Relaxed structures from a DFT study of the etch step HBr(g) → Br (on 1 Zn) + H (on 1 S) (HBr splitting its H-Br bond, starting over Zn and S) on bare zinc-blende ZnS(110)

They can include metastable forms and reference structures, such as a clean host or a free molecule. Learned potentials proposed many of the starting structures, and made any amorphous part.

A slab (30 S and 30 Zn atoms), relaxed in r2SCAN+rVV10 with the first 24 atoms held:
60
Lattice="11.3905 0 0 0 10.7391 0 0 0 22.5" pbc="T T F"
S 1.898 3.935 6
S 5.695 3.935 6.001
S 9.492 3.935 6
S 1.898 9.304 6
S 5.695 9.304 6.001
S 9.492 9.304 6
Zn 0 5.002 6.551
Zn 3.797 5.002 6.551
Zn 7.594 5.002 6.551
Zn 0 10.372 6.551
Zn 3.797 10.372 6.551
Zn 7.594 10.372 6.551
S 0 1.351 8.039
S 3.797 1.351 8.039
S 7.594 1.351 8.039
Zn 1.899 2.705 7.959
Zn 5.695 2.704 7.959
Zn 9.492 2.705 7.959
S 0 6.721 8.039
S 3.797 6.72 8.039
S 7.594 6.72 8.039
Zn 1.899 8.074 7.959
Zn 5.695 8.073 7.959
Zn 9.492 8.074 7.959
S 1.898 4.003 9.932
S 5.695 4.003 9.932
S 9.492 4.003 9.932
Zn 0.001 5.367 9.931
Zn 3.797 5.367 9.932
Zn 7.593 5.367 9.932
S 1.898 9.373 9.932
S 5.695 9.372 9.932
S 9.492 9.372 9.932
Zn 0 10.736 9.932
Zn 3.797 10.736 9.932
Zn 7.593 10.736 9.932
S -0.001 1.351 11.824
S 3.797 1.351 11.825
S 7.594 1.351 11.824
S 0 6.72 11.824
S 3.796 6.72 11.825
S 7.594 6.721 11.825
Zn 1.898 2.704 11.905
Zn 5.695 2.704 11.905
Zn 9.492 2.704 11.904
Zn 1.898 8.073 11.905
Zn 5.695 8.073 11.906
Zn 9.492 8.074 11.904
Zn 0 5.002 13.311
Zn 3.797 5.001 13.311
Zn 7.594 5.002 13.311
Zn 0 10.371 13.311
Zn 3.797 10.371 13.311
Zn 7.594 10.371 13.311
S 1.898 3.935 13.862
S 5.695 3.935 13.863
S 9.492 3.935 13.862
S 1.899 9.305 13.862
S 5.695 9.305 13.862
S 9.492 9.304 13.862

A slab (1 Br, 1 H, 30 S and 30 Zn atoms), relaxed in r2SCAN+rVV10 with the first 24 atoms held:
62
Lattice="11.3905 0 0 0 10.7391 0 0 0 22.5" pbc="T T F"
S 1.898 3.935 6
S 5.695 3.935 6.001
S 9.492 3.935 6
S 1.898 9.304 6
S 5.695 9.304 6.001
S 9.492 9.304 6
Zn 0 5.002 6.551
Zn 3.797 5.002 6.551
Zn 7.594 5.002 6.551
Zn 0 10.372 6.551
Zn 3.797 10.372 6.551
Zn 7.594 10.372 6.551
S 0 1.351 8.039
S 3.797 1.351 8.039
S 7.594 1.351 8.039
Zn 1.899 2.705 7.959
Zn 5.695 2.704 7.959
Zn 9.492 2.705 7.959
S 0 6.721 8.039
S 3.797 6.72 8.039
S 7.594 6.72 8.039
Zn 1.899 8.074 7.959
Zn 5.695 8.073 7.959
Zn 9.492 8.074 7.959
Zn 0 -0.001 9.945
Zn 7.597 0.002 9.94
S 1.893 4.033 9.899
S 5.701 3.995 9.942
S 9.478 3.999 9.946
Zn 3.822 5.365 9.917
Zn 7.582 5.386 9.948
Zn 11.361 5.37 9.924
S 1.898 9.375 9.92
S 5.705 9.376 9.924
S 9.496 9.374 9.933
Zn 3.808 10.73 9.952
Zn 1.937 2.618 11.733
S 3.803 1.309 11.841
S 7.592 1.339 11.843
S -0.001 6.723 11.815
S 3.814 6.75 11.784
S 7.568 6.748 11.84
S 0.008 1.338 11.863
Zn 5.677 2.667 11.907
Zn 9.489 2.675 11.904
Zn 1.916 8.113 11.903
Zn 9.476 8.092 11.916
Zn 5.666 8.177 11.955
Zn 7.607 5.022 13.302
Zn 4.002 5.089 13.266
Zn 11.242 5.054 13.305
Zn 0.014 10.33 13.368
Zn 7.541 10.371 13.373
S 1.949 4.093 13.639
Zn 3.69 10.676 13.783
S 5.749 3.903 13.889
S 9.47 3.892 13.899
S 1.883 9.232 13.859
S 9.463 9.311 13.869
S 5.618 9.374 13.895
H 2.255 3.024 14.564
Br 3.181 1.524 15.55

A slab (1 Br, 1 H, 30 S and 30 Zn atoms), relaxed in r2SCAN+rVV10 with the first 24 atoms held:
62
Lattice="11.3905 0 0 0 10.7391 0 0 0 22.5" pbc="T T F"
S 1.898 3.935 6
S 5.695 3.935 6.001
S 9.492 3.935 6
S 1.898 9.304 6
S 5.695 9.304 6.001
S 9.492 9.304 6
Zn 0 5.002 6.551
Zn 3.797 5.002 6.551
Zn 7.594 5.002 6.551
Zn 0 10.372 6.551
Zn 3.797 10.372 6.551
Zn 7.594 10.372 6.551
S 0 1.351 8.039
S 3.797 1.351 8.039
S 7.594 1.351 8.039
Zn 1.899 2.705 7.959
Zn 5.695 2.704 7.959
Zn 9.492 2.705 7.959
S 0 6.721 8.039
S 3.797 6.72 8.039
S 7.594 6.72 8.039
Zn 1.899 8.074 7.959
Zn 5.695 8.073 7.959
Zn 9.492 8.074 7.959
Zn 0.001 0 9.935
Zn 7.592 0 9.935
S 1.901 4.003 9.931
S 5.698 4.005 9.931
S 9.496 4.003 9.934
Zn 0.008 5.367 9.933
Zn 3.799 5.37 9.931
Zn 7.596 5.366 9.93
S 1.896 9.372 9.932
S 5.696 9.373 9.929
S 9.491 9.377 9.932
Zn 3.794 10.733 9.936
S 3.799 1.348 11.82
S 7.589 1.348 11.834
S 0.005 1.351 11.83
S 0.002 6.728 11.82
S 3.797 6.728 11.816
S 7.592 6.719 11.821
Zn 1.908 2.703 11.903
Zn 5.688 2.702 11.897
Zn 9.491 2.696 11.899
Zn 1.904 8.086 11.91
Zn 5.693 8.078 11.9
Zn 9.492 8.076 11.9
Zn 3.785 5.013 13.295
Zn 7.589 5.001 13.302
Zn 11.372 5.008 13.3
Zn 0.007 10.368 13.314
Zn 7.591 10.361 13.317
Zn 3.809 10.488 13.455
S 1.887 3.95 13.856
S 5.682 3.941 13.859
S 9.483 3.932 13.862
S 1.907 9.31 13.861
S 5.696 9.288 13.854
S 9.496 9.302 13.862
Br 3.872 1.3 15.774
H 3.549 0.085 16.447

A slab (1 Br, 1 H, 30 S and 30 Zn atoms), relaxed in r2SCAN+rVV10 with the first 24 atoms held:
62
Lattice="11.3905 0 0 0 10.7391 0 0 0 22.5" pbc="T T F"
S 1.898 3.935 6
S 5.695 3.935 6.001
S 9.492 3.935 6
S 1.898 9.304 6
S 5.695 9.304 6.001
S 9.492 9.304 6
Zn 0 5.002 6.551
Zn 3.797 5.002 6.551
Zn 7.594 5.002 6.551
Zn 0 10.372 6.551
Zn 3.797 10.372 6.551
Zn 7.594 10.372 6.551
S 0 1.351 8.039
S 3.797 1.351 8.039
S 7.594 1.351 8.039
Zn 1.899 2.705 7.959
Zn 5.695 2.704 7.959
Zn 9.492 2.705 7.959
S 0 6.721 8.039
S 3.797 6.72 8.039
S 7.594 6.72 8.039
Zn 1.899 8.074 7.959
Zn 5.695 8.073 7.959
Zn 9.492 8.074 7.959
Zn 7.587 0.01 9.944
Zn 11.379 0.007 9.927
S 1.901 3.993 9.941
S 5.702 3.992 9.934
S 9.482 4.005 9.926
Zn -0.001 5.348 9.922
Zn 3.806 5.35 9.927
Zn 7.585 5.374 9.935
S 1.903 9.401 9.905
S 5.695 9.382 9.919
S 9.489 9.382 9.933
Zn 3.82 0.024 9.972
Zn 1.91 7.983 11.738
S 0.004 1.391 11.804
S 3.811 6.702 11.827
S 7.571 6.745 11.811
S 11.371 6.725 11.809
S 3.808 1.313 11.883
S 7.593 1.332 11.856
Zn 1.958 2.709 11.942
Zn 5.678 2.696 11.917
Zn 9.465 2.719 11.903
Zn 5.665 8.13 11.904
Zn 9.47 8.076 11.892
Zn 3.803 4.978 13.332
Zn 7.58 5.029 13.297
Zn 11.381 4.996 13.29
Zn 11.233 10.456 13.281
Zn 7.574 10.351 13.36
S 1.925 9.492 13.571
S 9.478 3.956 13.849
Zn 4.07 0.118 13.902
S 5.71 3.94 13.864
S 1.881 3.964 13.875
S 5.702 9.265 13.88
S 9.485 9.266 13.896
H 1.738 8.698 14.64
Br 3.604 1.223 15.854

A slab (1 Br, 1 H, 30 S and 30 Zn atoms), relaxed in r2SCAN+rVV10 with the first 24 atoms held:
62
Lattice="11.3905 0 0 0 10.7391 0 0 0 22.5" pbc="T T F"
S 1.898 3.935 6
S 5.695 3.935 6.001
S 9.492 3.935 6
S 1.898 9.304 6
S 5.695 9.304 6.001
S 9.492 9.304 6
Zn 0 5.002 6.551
Zn 3.797 5.002 6.551
Zn 7.594 5.002 6.551
Zn 0 10.372 6.551
Zn 3.797 10.372 6.551
Zn 7.594 10.372 6.551
S 0 1.351 8.039
S 3.797 1.351 8.039
S 7.594 1.351 8.039
Zn 1.899 2.705 7.959
Zn 5.695 2.704 7.959
Zn 9.492 2.705 7.959
S 0 6.721 8.039
S 3.797 6.72 8.039
S 7.594 6.72 8.039
Zn 1.899 8.074 7.959
Zn 5.695 8.073 7.959
Zn 9.492 8.074 7.959
Zn 7.593 -0.001 9.945
Zn 11.388 0.002 9.94
S 1.893 3.996 9.941
S 5.7 4.033 9.9
S 9.506 4 9.946
Zn 0.012 5.386 9.947
Zn 3.772 5.367 9.919
Zn 7.621 5.368 9.924
S 1.888 9.376 9.925
S 5.696 9.375 9.92
S 9.488 9.374 9.933
Zn 3.786 10.73 9.952
Zn 5.656 2.619 11.735
S 0.001 1.339 11.843
S 3.791 1.31 11.84
S 0.025 6.748 11.84
S 3.78 6.749 11.787
S 7.594 6.723 11.815
S 7.586 1.339 11.862
Zn 1.916 2.668 11.906
Zn 9.496 2.675 11.902
Zn 5.678 8.113 11.903
Zn 9.508 8.093 11.915
Zn 1.926 8.175 11.954
Zn 11.378 5.022 13.303
Zn 3.596 5.086 13.267
Zn 7.743 5.053 13.304
Zn 7.581 10.332 13.367
Zn 0.053 10.371 13.373
S 5.646 4.088 13.643
Zn 3.902 10.675 13.78
S 1.846 3.903 13.887
S 9.515 3.892 13.899
S 5.712 9.235 13.859
S 9.521 9.311 13.868
S 1.975 9.373 13.895
H 5.328 3.011 14.569
Br 4.416 1.526 15.549
